Relaxed surfaces of MgYGeAlO6 (C2)

Miller indices refer to the conventional cell with roughly a = 10.0 Å, b = 8.8 Å, c = 5.4 Å, beta = 105.5°. A slab's termination, or an adsorbate's site, needn't be the most stable one. Unless it was free, the lattice is the bulk crystal's, which may come from another functional.

A (110) slab (4 Al, 4 Ge, 4 Mg, 24 O and 4 Y atoms), relaxed in r2SCAN with the first 14 atoms held:
40
Lattice="5.3883 0 0 1.2406 6.5652 0 0 0 28.2362" pbc="T T F"
O 1.56 3.756 11.981
Y 5.388 1.826 12.075
O 5.732 6.343 12.745
Al 3.105 3.894 12.893
O 3.628 2.322 13.359
Mg 2.694 0.509 13.534
O 3.02 5.177 14.056
O 0.897 1.37 14.181
Mg 1.241 6.059 14.659
O 5.723 4.212 14.778
Ge 0.838 2.658 15.33
O 3.609 0.185 15.475
Y 3.935 4.788 16.069
O 2.366 2.817 16.213
O 4.811 0.647 7.587
O 4.545 3.633 8.186
Mg 5.272 5.575 8.288
Ge 5.018 1.99 8.598
O 3.592 5.987 9.104
O 1.236 2.185 9.398
Y 2.849 4.063 9.709
O 6.355 5.339 9.945
Al 2.296 0.859 10.044
O 3.878 1.783 10.054
O 4.272 4.184 11.514
Ge 5.815 5.075 11.577
O 1.764 0.6 11.659
O 2.132 5.987 16.488
O 5.049 2.374 16.63
Al 3.497 1.468 16.668
O 5.458 4.754 18.024
Ge 1.607 5.675 18.129
O 2.901 1.276 18.259
Y 1.093 2.534 18.558
O 2.717 4.395 18.684
O 0.277 0.548 19.027
Al 4.316 4.562 19.599
Mg 3.979 1.014 19.916
O 4.794 2.904 19.914
O 4.554 5.93 20.524

A (100) slab (6 Al, 6 Ge, 6 Mg, 36 O and 6 Y atoms), relaxed in r2SCAN:
60
Lattice="5.3883 0 0 0 8.795 0 0 0 29.2164" pbc="T T F"
O 0.345 0.55 7.813
O 3.042 8.275 7.89
Ge 4.063 0.905 8.018
Al 1.336 7.885 7.978
O 3.16 2.228 8.407
O 0.492 6.604 8.531
O 3.162 5.261 8.744
O 0.442 3.422 8.817
Mg 4.075 3.743 9.629
Mg 1.404 5.065 9.598
Y 3.972 6.776 9.777
Y 1.319 1.989 9.927
O 2.367 3.568 10.868
O 5.045 5.182 10.86
O 2.978 0.233 10.985
O 2.178 6.465 11.025
O 0.297 8.597 10.992
O 4.832 2.339 11.082
Ge 4.446 0.823 11.788
Al 1.765 7.926 11.794
Al 2.334 3.545 12.587
Ge 5.037 5.26 12.573
O 3.87 4.102 13.297
O 1.162 4.732 13.307
O 4.496 6.734 13.298
O 1.77 2.11 13.364
O 4.465 0.82 13.521
O 1.764 7.945 13.533
Mg 2.694 0.762 14.608
Y 0 2.703 14.608
Y 2.694 6.191 14.608
Mg 0 8.052 14.608
O 0.923 0.82 15.696
O 3.624 7.945 15.683
O 3.619 2.11 15.853
O 1.518 4.102 15.919
O 4.227 4.732 15.909
O 0.892 6.734 15.919
Al 3.054 3.545 16.629
Ge 0.352 5.26 16.644
Ge 0.942 0.823 17.428
Al 3.623 7.926 17.423
O 0.556 2.339 18.134
O 2.41 0.233 18.231
O 3.21 6.465 18.192
O 5.091 8.597 18.224
O 3.022 3.568 18.349
O 0.343 5.182 18.356
Y 4.069 1.989 19.289
Y 1.416 6.776 19.44
Mg 1.313 3.743 19.588
Mg 3.985 5.065 19.618
O 4.946 3.422 20.4
O 2.226 5.261 20.473
O 4.897 6.604 20.685
O 2.228 2.228 20.809
Ge 1.325 0.905 21.198
Al 4.052 7.885 21.238
O 2.346 8.275 21.326
O 5.044 0.55 21.404

A (22-1) slab (8 Al, 8 Ge, 8 Mg, 48 O and 8 Y atoms), relaxed in r2SCAN with the first 34 atoms held:
80
Lattice="6.6814 0 0 -1.1082 11.5242 0 0 0 26.7277" pbc="T T F"
O 5.722 9.275 11.238
Al 2.279 2.602 11.44
Y 1.139 8.498 11.425
O 1.372 10.766 11.417
O 5.169 0.47 11.538
Mg -0.611 11.284 11.63
Ge 0.627 5.34 11.731
Al 4.471 8.353 12.009
Mg 5.681 2.423 12.096
O 1.034 1.678 12.216
O 3.726 3.001 12.281
Y 3.887 5.23 12.255
Ge 2.805 11.098 12.316
O 6.066 4.437 12.523
O 1.7 6.25 12.843
O 3.28 9.44 12.808
O 4.866 7.063 13.077
O -0.85 10.958 13.651
O 3.474 0.286 13.878
O 0.79 8.64 13.919
O 5.829 2.113 14.238
Y 1.246 1.336 14.425
O 1.48 3.604 14.417
Al 1.278 6.964 14.441
O 4.169 4.833 14.538
Mg 6.178 4.122 14.63
Ge -0.374 9.702 14.731
Al 4.579 1.191 15.009
Mg 4.681 6.785 15.097
O 0.033 6.04 15.217
Ge 2.913 3.936 15.316
O 2.726 7.363 15.282
Y 2.887 9.592 15.255
O 5.065 8.8 15.523
O 0.997 2.335 7.712
O 2.761 0.013 7.956
O 4.227 3.138 8.075
O 0.115 4.937 8.368
O 2.417 6.377 8.373
Y 2.167 4.052 8.517
O 5.169 7.658 8.548
Ge 1.537 1.051 8.682
Mg 0.387 6.835 8.705
Al 2.05 10.039 8.694
Al 5.451 4.03 8.975
O 0.885 8.873 9.119
O 3.667 10.23 9.065
Y 4.839 1.166 9.165
Mg 5.486 9.523 9.238
Ge 3.852 6.796 9.259
O 0.334 0.037 9.432
O 2.631 1.862 9.879
O 4.366 5.208 9.909
O 5.887 2.764 10.126
O 0.189 6.651 10.702
O 3.341 7.592 10.807
O 1.82 4.296 10.938
O 3.377 2.271 15.805
O 0.737 10.48 15.898
O 3.839 11.366 16.008
O 5.954 3.714 16.584
O 2.506 4.729 16.817
O 0.879 1.344 16.856
O 4.847 6.525 17.39
O 0.498 7.85 17.394
Y 0.237 5.432 17.476
Mg 5.316 8.554 17.535
Al 0.271 11.241 17.519
O 3.248 9.119 17.565
Ge -0.224 2.473 17.741
Ge 2.16 7.829 17.673
Mg 3.749 11.189 17.985
Al 3.659 5.415 18.06
Y 3.026 2.388 18.238
O 5.61 10.368 18.167
O 2.866 0.142 18.318
O 5.163 1.558 18.395
O 0.921 3.417 18.671
O 2.352 6.468 18.694
O 4.144 4.07 18.938

A (11-1) slab (6 Al, 6 Ge, 6 Mg, 36 O and 6 Y atoms), relaxed in r2SCAN with the first 22 atoms held:
60
Lattice="6.6814 0 0 -0.1077 7.7649 0 0 0 28.2961" pbc="T T F"
Ge 3.806 6.908 11.74
Al 2.279 2.274 12.103
O 1.79 4.021 12.269
O 1.034 1.122 12.461
Mg 5.681 1.855 12.639
O 0.15 6.263 12.918
O 3.726 2.317 13.033
Ge 0.627 4.687 13.429
O 3.366 6.961 13.457
O 6.066 3.548 13.811
Y 3.887 4.383 13.87
Y 1.139 7.718 14.367
O 5.829 0.742 14.495
O 1.7 5.097 14.807
Al 4.471 7.359 14.849
O 1.48 2.048 15.236
O 4.866 5.756 15.336
Mg 6.178 2.443 15.632
O 4.169 3.135 15.822
O 3.387 0.287 16.006
Ge 2.913 2.007 16.193
Al 1.278 5.138 16.556
O 2.873 1.075 8.089
O 1.789 6.072 8.06
Mg 6.566 6.59 8.436
O 4.761 7.257 8.395
O 0.797 3.2 8.495
Al 3.067 7.138 8.452
Ge 1.556 1.755 8.999
O 4.198 4.049 9.187
O 0.342 0.585 9.39
Y 4.911 1.764 9.379
Y 2.045 4.587 9.698
O -0.02 5.592 10.134
O 2.605 2.229 10.386
Al 5.345 4.48 10.436
O 2.58 6.905 10.474
O 5.857 2.907 10.968
Mg 0.32 7.321 11.174
O 5.134 0.308 11.362
O 4.367 5.226 11.766
O 0.742 6.838 16.576
O 0.086 3.952 16.993
Mg 4.861 4.738 17.039
O 5.978 1.375 17.322
Ge 6.44 7.584 17.838
O 2.547 2.083 17.905
O 2.449 5.207 17.912
O 5.111 6.483 18.174
Y 3.051 7.567 18.495
Y 0.18 2.665 18.88
O 4.834 3.762 18.953
O 0.953 0.248 19.137
Al 3.626 2.571 19.287
O 4.346 1.085 19.692
Ge 2.042 4.971 19.728
O 0.336 4.971 19.945
Mg 5.157 5.485 19.872
O 2.257 3.271 20.14
O 3.264 6.047 20.299
